Relaxed structures from a DFT study of SiH3OH adsorbed on Si-terminated tetragonal WSi2(112)

They can include metastable forms and reference structures, such as a clean host or a free molecule. Learned potentials proposed many of the starting structures, and made any amorphous part.

A slab (H4OSi61W24), relaxed in rev-vdW-DF2 with the first 48 atoms held:
90
Lattice="12.8777 0 0 -3.2607 9.6582 0 0 0 25" pbc="T T F"
Si 3.079 3.092 6
Si 9.518 3.092 6
Si -0.154 6.311 6
Si 6.285 6.311 6
Si 3.051 9.531 6
Si 9.49 9.531 6
Si 5.51 2.3 6.67
Si 11.949 2.3 6.67
Si 2.276 5.519 6.67
Si 8.715 5.519 6.67
Si -0.957 8.739 6.67
Si 5.482 8.739 6.67
W 1.479 1.485 7.322
W 7.918 1.485 7.322
W 4.685 4.705 7.322
W 11.124 4.705 7.322
W 1.451 7.924 7.322
W 7.89 7.924 7.322
Si 3.887 0.671 7.973
Si 10.326 0.671 7.973
Si 0.654 3.89 7.973
Si 7.093 3.89 7.973
Si 3.86 7.109 7.973
Si 10.299 7.109 7.973
Si 3.085 3.098 8.643
Si 9.524 3.098 8.643
Si -0.148 6.317 8.643
Si 6.29 6.317 8.643
Si 3.057 9.537 8.643
Si 9.496 9.537 8.643
W 5.493 2.283 9.294
W 11.932 2.283 9.294
W 2.26 5.503 9.294
W 8.699 5.503 9.294
W -0.973 8.722 9.294
W 5.465 8.722 9.294
Si 1.462 1.468 9.946
Si 7.901 1.468 9.946
Si 4.668 4.688 9.946
Si 11.107 4.688 9.946
Si 1.435 7.907 9.946
Si 7.874 7.907 9.946
Si 3.893 0.676 10.616
Si 10.332 0.676 10.616
Si 0.66 3.896 10.616
Si 7.099 3.896 10.616
Si 3.866 7.115 10.616
Si 10.304 7.115 10.616
W 3.077 3.09 11.271
W 9.514 3.09 11.273
W -0.158 6.308 11.272
W 6.285 6.31 11.285
W 3.049 9.528 11.273
W 9.49 9.524 11.27
Si 5.467 8.752 11.842
Si 5.505 2.297 11.883
Si 11.948 2.302 11.879
Si 2.265 5.517 11.879
Si 8.713 5.511 11.883
Si -0.963 8.737 11.881
Si 7.899 7.894 12.723
Si 1.462 1.45 12.767
Si 7.901 1.45 12.771
Si 4.669 4.67 12.75
Si 11.111 4.671 12.76
Si 1.433 7.889 12.763
W 3.917 0.704 13.178
W 10.357 0.696 13.18
W 0.684 3.922 13.184
W 7.126 3.92 13.185
W 3.889 7.145 13.182
W 10.326 7.142 13.181
Si 3.089 3.046 13.886
Si 9.526 3.037 13.887
Si 6.29 6.245 13.894
Si -0.146 6.271 13.888
Si 3.053 9.481 13.885
Si 9.494 9.486 13.891
Si 5.772 8.577 14.332
Si -0.735 2.214 14.378
Si 5.723 2.199 14.394
Si 2.504 5.423 14.377
Si 8.936 5.417 14.392
Si -0.763 8.659 14.389
O 5.435 8.633 16.268
H 8.166 1.554 16.434
H 4.648 8.085 16.479
Si 8.898 0.47 17.135
H 10.359 0.683 17.21
H 8.296 0.16 18.461

A slab (H4OSi61W24), relaxed in rev-vdW-DF2 with the first 48 atoms held:
90
Lattice="12.8777 0 0 -3.2607 9.6582 0 0 0 25" pbc="T T F"
Si 3.079 3.092 6
Si 9.518 3.092 6
Si -0.154 6.311 6
Si 6.285 6.311 6
Si 3.051 9.531 6
Si 9.49 9.531 6
Si 5.51 2.3 6.67
Si 11.949 2.3 6.67
Si 2.276 5.519 6.67
Si 8.715 5.519 6.67
Si -0.957 8.739 6.67
Si 5.482 8.739 6.67
W 1.479 1.485 7.322
W 7.918 1.485 7.322
W 4.685 4.705 7.322
W 11.124 4.705 7.322
W 1.451 7.924 7.322
W 7.89 7.924 7.322
Si 3.887 0.671 7.973
Si 10.326 0.671 7.973
Si 0.654 3.89 7.973
Si 7.093 3.89 7.973
Si 3.86 7.109 7.973
Si 10.299 7.109 7.973
Si 3.085 3.098 8.643
Si 9.524 3.098 8.643
Si -0.148 6.317 8.643
Si 6.29 6.317 8.643
Si 3.057 9.537 8.643
Si 9.496 9.537 8.643
W 5.493 2.283 9.294
W 11.932 2.283 9.294
W 2.26 5.503 9.294
W 8.699 5.503 9.294
W -0.973 8.722 9.294
W 5.465 8.722 9.294
Si 1.462 1.468 9.946
Si 7.901 1.468 9.946
Si 4.668 4.688 9.946
Si 11.107 4.688 9.946
Si 1.435 7.907 9.946
Si 7.874 7.907 9.946
Si 3.893 0.676 10.616
Si 10.332 0.676 10.616
Si 0.66 3.896 10.616
Si 7.099 3.896 10.616
Si 3.866 7.115 10.616
Si 10.304 7.115 10.616
W 3.077 3.09 11.271
W 9.514 3.09 11.273
W -0.158 6.308 11.272
W 6.285 6.31 11.285
W 3.048 9.528 11.273
W 9.49 9.524 11.27
Si 5.467 8.752 11.842
Si 5.504 2.297 11.883
Si 11.948 2.302 11.879
Si 2.264 5.517 11.879
Si 8.713 5.511 11.883
Si -0.963 8.737 11.881
Si 7.898 7.894 12.724
Si 1.462 1.451 12.768
Si 7.901 1.45 12.771
Si 4.669 4.67 12.751
Si 11.111 4.671 12.759
Si 1.433 7.89 12.762
W 3.916 0.704 13.178
W 10.357 0.696 13.18
W 0.684 3.922 13.184
W 7.126 3.92 13.185
W 3.889 7.145 13.182
W 10.326 7.142 13.181
Si 3.088 3.046 13.886
Si 9.526 3.037 13.887
Si 6.289 6.245 13.894
Si -0.146 6.271 13.889
Si 3.052 9.481 13.886
Si 9.494 9.485 13.891
Si 5.771 8.577 14.332
Si -0.734 2.214 14.378
Si 5.724 2.199 14.393
Si 2.505 5.422 14.377
Si 8.936 5.417 14.391
Si -0.761 8.658 14.389
O 5.433 8.628 16.269
H 8.187 1.553 16.456
H 4.639 8.088 16.474
Si 8.911 0.457 17.146
H 10.374 0.658 17.22
H 8.309 0.143 18.47

A slab (H4OSi61W24), relaxed in rev-vdW-DF2 with the first 48 atoms held:
90
Lattice="12.8777 0 0 -3.2607 9.6582 0 0 0 25" pbc="T T F"
Si 3.079 3.092 6
Si 9.518 3.092 6
Si -0.154 6.311 6
Si 6.285 6.311 6
Si 3.051 9.531 6
Si 9.49 9.531 6
Si 5.51 2.3 6.67
Si 11.949 2.3 6.67
Si 2.276 5.519 6.67
Si 8.715 5.519 6.67
Si -0.957 8.739 6.67
Si 5.482 8.739 6.67
W 1.479 1.485 7.322
W 7.918 1.485 7.322
W 4.685 4.705 7.322
W 11.124 4.705 7.322
W 1.451 7.924 7.322
W 7.89 7.924 7.322
Si 3.887 0.671 7.973
Si 10.326 0.671 7.973
Si 0.654 3.89 7.973
Si 7.093 3.89 7.973
Si 3.86 7.109 7.973
Si 10.299 7.109 7.973
Si 3.085 3.098 8.643
Si 9.524 3.098 8.643
Si -0.148 6.317 8.643
Si 6.29 6.317 8.643
Si 3.057 9.537 8.643
Si 9.496 9.537 8.643
W 5.493 2.283 9.294
W 11.932 2.283 9.294
W 2.26 5.503 9.294
W 8.699 5.503 9.294
W -0.973 8.722 9.294
W 5.465 8.722 9.294
Si 1.462 1.468 9.946
Si 7.901 1.468 9.946
Si 4.668 4.688 9.946
Si 11.107 4.688 9.946
Si 1.435 7.907 9.946
Si 7.874 7.907 9.946
Si 3.893 0.676 10.616
Si 10.332 0.676 10.616
Si 0.66 3.896 10.616
Si 7.099 3.896 10.616
Si 3.866 7.115 10.616
Si 10.304 7.115 10.616
W 3.077 3.09 11.271
W 9.514 3.09 11.271
W -0.158 6.309 11.271
W 6.285 6.309 11.285
W 3.049 9.53 11.273
W 9.49 9.524 11.269
Si 5.469 8.749 11.837
Si 5.503 2.298 11.885
Si 11.948 2.302 11.878
Si 2.266 5.516 11.881
Si 8.712 5.511 11.883
Si -0.963 8.737 11.882
Si 7.895 7.894 12.735
Si 1.462 1.452 12.768
Si 7.901 1.453 12.766
Si 4.668 4.671 12.758
Si 11.11 4.671 12.76
Si 1.433 7.892 12.761
W 3.917 0.704 13.18
W 10.356 0.697 13.182
W 0.683 3.922 13.183
W 7.125 3.918 13.186
W 3.889 7.146 13.175
W 10.327 7.142 13.181
Si 3.088 3.05 13.887
Si 9.524 3.038 13.887
Si -0.147 6.272 13.888
Si 6.29 6.251 13.895
Si 3.055 9.481 13.887
Si 9.495 9.487 13.887
Si 5.736 8.595 14.326
Si -0.739 2.214 14.377
Si 5.725 2.197 14.398
Si 2.486 5.436 14.38
Si 8.935 5.418 14.39
Si -0.764 8.66 14.391
O 5.555 8.664 16.288
H 5.926 9.515 16.597
H 3.048 8.227 16.934
H 4.702 6.383 17.08
Si 4.425 7.82 17.3
H 4.791 8.271 18.671

A slab (H4OSi61W24), relaxed in rev-vdW-DF2 with the first 48 atoms held:
90
Lattice="12.8777 0 0 -3.2607 9.6582 0 0 0 25" pbc="T T F"
Si 3.079 3.092 6
Si 9.518 3.092 6
Si -0.154 6.311 6
Si 6.285 6.311 6
Si 3.051 9.531 6
Si 9.49 9.531 6
Si 5.51 2.3 6.67
Si 11.949 2.3 6.67
Si 2.276 5.519 6.67
Si 8.715 5.519 6.67
Si -0.957 8.739 6.67
Si 5.482 8.739 6.67
W 1.479 1.485 7.322
W 7.918 1.485 7.322
W 4.685 4.705 7.322
W 11.124 4.705 7.322
W 1.451 7.924 7.322
W 7.89 7.924 7.322
Si 3.887 0.671 7.973
Si 10.326 0.671 7.973
Si 0.654 3.89 7.973
Si 7.093 3.89 7.973
Si 3.86 7.109 7.973
Si 10.299 7.109 7.973
Si 3.085 3.098 8.643
Si 9.524 3.098 8.643
Si -0.148 6.317 8.643
Si 6.29 6.317 8.643
Si 3.057 9.537 8.643
Si 9.496 9.537 8.643
W 5.493 2.283 9.294
W 11.932 2.283 9.294
W 2.26 5.503 9.294
W 8.699 5.503 9.294
W -0.973 8.722 9.294
W 5.465 8.722 9.294
Si 1.462 1.468 9.946
Si 7.901 1.468 9.946
Si 4.668 4.688 9.946
Si 11.107 4.688 9.946
Si 1.435 7.907 9.946
Si 7.874 7.907 9.946
Si 3.893 0.676 10.616
Si 10.332 0.676 10.616
Si 0.66 3.896 10.616
Si 7.099 3.896 10.616
Si 3.866 7.115 10.616
Si 10.304 7.115 10.616
W 3.075 3.089 11.273
W 9.516 3.089 11.272
W -0.155 6.308 11.285
W 6.281 6.308 11.271
W 3.049 9.525 11.271
W 9.488 9.527 11.275
Si 5.506 2.301 11.877
Si 11.943 2.297 11.882
Si 2.273 5.513 11.883
Si 8.703 5.519 11.878
Si -0.969 8.745 11.853
Si 5.476 8.737 11.881
Si 11.11 4.669 12.748
Si 1.456 7.895 12.732
Si 7.903 1.449 12.761
Si 1.467 1.456 12.76
Si 4.672 4.671 12.759
Si 7.875 7.89 12.758
W 3.921 0.704 13.177
W 10.357 0.703 13.179
W 0.685 3.921 13.184
W 7.122 3.921 13.181
W 3.889 7.143 13.18
W 10.324 7.142 13.178
Si 3.087 3.04 13.892
Si 9.528 3.034 13.889
Si -0.156 6.248 13.902
Si 6.292 6.263 13.89
Si 3.061 9.483 13.891
Si 9.499 9.48 13.892
Si -0.692 8.603 14.33
Si -0.698 2.188 14.389
Si 5.725 2.2 14.377
Si 2.505 5.413 14.386
Si 8.96 5.386 14.367
Si 5.701 8.64 14.386
H 9.189 7.353 16.159
H -0.992 8.51 16.345
O 9.451 7.787 17
H -1.261 6.314 17.289
Si -1.826 7.694 17.36
H -1.642 8.328 18.689

A slab (H4OSi61W24), relaxed in rev-vdW-DF2 with the first 48 atoms held:
90
Lattice="12.8777 0 0 -3.2607 9.6582 0 0 0 25" pbc="T T F"
Si 3.079 3.092 6
Si 9.518 3.092 6
Si -0.154 6.311 6
Si 6.285 6.311 6
Si 3.051 9.531 6
Si 9.49 9.531 6
Si 5.51 2.3 6.67
Si 11.949 2.3 6.67
Si 2.276 5.519 6.67
Si 8.715 5.519 6.67
Si -0.957 8.739 6.67
Si 5.482 8.739 6.67
W 1.479 1.485 7.322
W 7.918 1.485 7.322
W 4.685 4.705 7.322
W 11.124 4.705 7.322
W 1.451 7.924 7.322
W 7.89 7.924 7.322
Si 3.887 0.671 7.973
Si 10.326 0.671 7.973
Si 0.654 3.89 7.973
Si 7.093 3.89 7.973
Si 3.86 7.109 7.973
Si 10.299 7.109 7.973
Si 3.085 3.098 8.643
Si 9.524 3.098 8.643
Si -0.148 6.317 8.643
Si 6.29 6.317 8.643
Si 3.057 9.537 8.643
Si 9.496 9.537 8.643
W 5.493 2.283 9.294
W 11.932 2.283 9.294
W 2.26 5.503 9.294
W 8.699 5.503 9.294
W -0.973 8.722 9.294
W 5.465 8.722 9.294
Si 1.462 1.468 9.946
Si 7.901 1.468 9.946
Si 4.668 4.688 9.946
Si 11.107 4.688 9.946
Si 1.435 7.907 9.946
Si 7.874 7.907 9.946
Si 3.893 0.676 10.616
Si 10.332 0.676 10.616
Si 0.66 3.896 10.616
Si 7.099 3.896 10.616
Si 3.866 7.115 10.616
Si 10.304 7.115 10.616
W 3.073 3.092 11.269
W 9.514 3.091 11.271
W -0.157 6.307 11.273
W 6.283 6.31 11.272
W 3.051 9.528 11.271
W 9.489 9.531 11.284
Si -0.942 8.724 11.84
Si 5.511 2.301 11.879
Si 11.94 2.298 11.883
Si 2.274 5.516 11.882
Si 8.711 5.509 11.88
Si 5.476 8.734 11.883
Si 1.45 1.49 12.728
Si 7.885 1.469 12.765
Si 4.651 4.688 12.77
Si 11.089 4.689 12.765
Si 1.42 7.905 12.783
Si 7.856 7.907 12.754
W 3.914 0.703 13.18
W 10.358 0.701 13.182
W 0.687 3.914 13.179
W 7.124 3.92 13.184
W 3.89 7.141 13.181
W 10.335 7.138 13.181
Si 3.043 3.095 13.887
Si 9.481 3.102 13.886
Si -0.19 6.312 13.885
Si 6.244 6.32 13.887
Si 3.008 9.534 13.884
Si 9.432 9.533 13.892
Si -1.103 9.006 14.33
Si 5.448 2.463 14.381
Si 11.871 2.49 14.393
Si 2.223 5.673 14.396
Si 8.637 5.726 14.382
Si 5.409 8.922 14.397
O -1.055 8.681 16.268
H 1.524 8.143 16.419
H -1.604 7.894 16.477
Si 0.445 8.87 17.132
H 3.925 0.672 17.223
H 0.138 8.254 18.451
